Relaxed structures from a DFT study of the reaction C2H2* → CHC* + H* on Al/Ni-terminated NiAl(110) precovered with 3.2 I per nm²

They can include metastable forms and reference structures, such as a clean host or a free molecule. Learned potentials proposed many of the starting structures, and made any amorphous part.

A slab (Al32I3Ni32), relaxed in rev-vdW-DF2 with the first 32 atoms held:
67
Lattice="9.9787 0 0 -3.3262 9.408 0 0 0 22.5" pbc="T T F"
Ni 0 0 6
Al 2.495 0 6
Ni 4.989 0 6
Al 7.484 0 6
Al -0.832 2.352 6
Ni 1.663 2.352 6
Al 4.158 2.352 6
Ni 6.652 2.352 6
Ni -1.663 4.704 6
Al 0.832 4.704 6
Ni 3.326 4.704 6
Al 5.821 4.704 6
Al -2.495 7.056 6
Ni 0 7.056 6
Al 2.495 7.056 6
Ni 4.989 7.056 6
Al 0.832 1.176 8.037
Ni 3.326 1.176 8.037
Al 5.821 1.176 8.037
Ni 8.316 1.176 8.037
Ni 0 3.528 8.037
Al 2.495 3.528 8.037
Ni 4.989 3.528 8.037
Al 7.484 3.528 8.037
Al -0.832 5.88 8.037
Ni 1.663 5.88 8.037
Al 4.158 5.88 8.037
Ni 6.653 5.88 8.037
Ni -1.663 8.232 8.037
Al 0.832 8.232 8.037
Ni 3.326 8.232 8.037
Al 5.821 8.232 8.037
Al -0.827 2.349 10.025
Al 4.162 2.352 10.05
Ni 6.647 2.358 10.048
Al 0.835 4.7 10.045
Ni 8.309 4.707 10.049
Al -2.493 7.052 10.05
Al 2.494 7.057 10.049
Ni -3.311 9.4 10.05
Al 4.163 9.406 10.045
Al 2.492 0.002 10.068
Ni 5 0.005 10.082
Ni 1.676 2.341 10.051
Ni 3.323 4.699 10.071
Al 5.828 4.699 10.07
Ni -0.001 7.044 10.082
Ni 4.993 7.06 10.07
Ni 3.324 1.187 12.019
Ni 8.346 1.209 11.966
Ni -0.02 3.487 11.966
Ni 4.988 3.525 12.023
Ni 1.671 5.86 12.017
Ni 6.654 5.882 12.024
Ni -1.675 8.231 12.019
Ni 3.347 8.233 12.019
Al 5.907 1.157 12.098
Al 2.425 3.541 12.1
Al 7.503 3.515 12.14
Al -0.784 5.804 12.097
Al 4.203 5.849 12.078
Al 0.784 8.266 12.078
Al 5.785 8.294 12.098
Al 0.821 1.183 12.157
I 4.27 2.262 14.278
I -2.363 6.975 14.278
I 2.329 7.171 14.273
